Relaxed surfaces of TePb5Bi6Zr28C20In8Ti8Sn (Cm)

Miller indices refer to the conventional cell with roughly a = 11.4 Å, b = 6.6 Å, c = 37.3 Å, beta = 87.0°. A slab's termination, or an adsorbate's site, needn't be the most stable one. Unless it was free, the lattice is the bulk crystal's, which may come from another functional.

A (001) slab with OH added as an adsorbate (Bi6C20HIn8OPb5SnTeTi8Zr28), relaxed in RPBE with the first 40 atoms held:
79
Lattice="6.7322 0 0 3.3661 5.831 0 0 0 50.5128" pbc="T T F"
Pb 6.732 0.948 6.287
Bi 3.366 0.95 6.555
Bi 5.048 3.863 6.555
Bi 8.417 3.863 6.555
Zr 1.672 1.914 9.154
Zr 5.061 1.914 9.154
Zr 3.366 4.849 9.155
Zr 6.732 4.836 9.159
C 3.366 2.893 10.386
C 6.732 2.895 10.406
C 5.051 5.806 10.406
C 8.413 5.806 10.406
Zr 6.732 0.949 11.658
Zr 3.366 0.952 11.652
Zr 5.047 3.863 11.652
Zr 8.418 3.863 11.652
In 1.683 1.92 14.224
In 5.05 1.92 14.224
In 3.366 4.835 14.224
In 6.732 4.836 14.218
Ti 3.366 0.948 16.641
Ti 6.732 0.948 16.643
Ti 5.049 3.863 16.641
Ti 8.415 3.863 16.641
C 3.366 2.891 17.701
C 6.732 2.891 17.701
C 5.049 5.807 17.701
C 8.415 5.807 17.701
Ti 1.683 1.92 18.767
Ti 5.049 1.92 18.767
Ti 3.366 4.835 18.767
Ti 6.732 4.835 18.767
In 3.366 0.948 21.176
In 6.732 0.947 21.176
In 5.049 3.863 21.176
In 8.415 3.863 21.176
Zr 1.683 1.919 23.754
Zr 5.049 1.919 23.754
Zr 3.366 4.834 23.754
Zr 6.732 4.834 23.754
C 3.366 2.891 24.998
C 6.732 2.89 24.999
C 5.049 5.806 24.998
C 8.415 5.806 24.998
Zr 3.366 0.947 26.241
Zr 6.732 0.947 26.241
Zr 5.049 3.863 26.241
Zr 8.416 3.862 26.241
Pb 1.68 1.913 28.825
Pb 5.045 1.922 28.825
Pb 3.365 4.834 28.825
Pb 6.736 4.833 28.825
Zr 3.365 0.945 31.392
Zr 6.731 0.944 31.394
Zr 5.047 3.86 31.395
Zr 8.414 3.861 31.395
C 3.364 2.889 32.563
C 6.731 2.889 32.564
C 5.047 5.803 32.563
C 8.415 5.804 32.564
Zr 1.68 1.914 33.97
Zr 5.048 1.918 33.97
Zr 3.365 4.832 33.975
Zr 6.733 4.832 33.971
C 3.364 0.943 35.378
C 6.735 0.944 35.389
C 5.047 3.858 35.39
C 8.412 3.865 35.389
Zr 3.358 2.875 36.557
Zr 6.733 2.885 36.557
Zr 5.06 5.806 36.562
Zr 8.405 5.815 36.562
Sn 3.389 4.833 38.988
Bi 1.655 1.845 39.172
Bi 5.002 1.997 39.161
Bi 6.831 4.815 39.185
Te 2.862 4.812 41.769
O 4.729 4.929 42.57
H 5.006 4.012 42.744
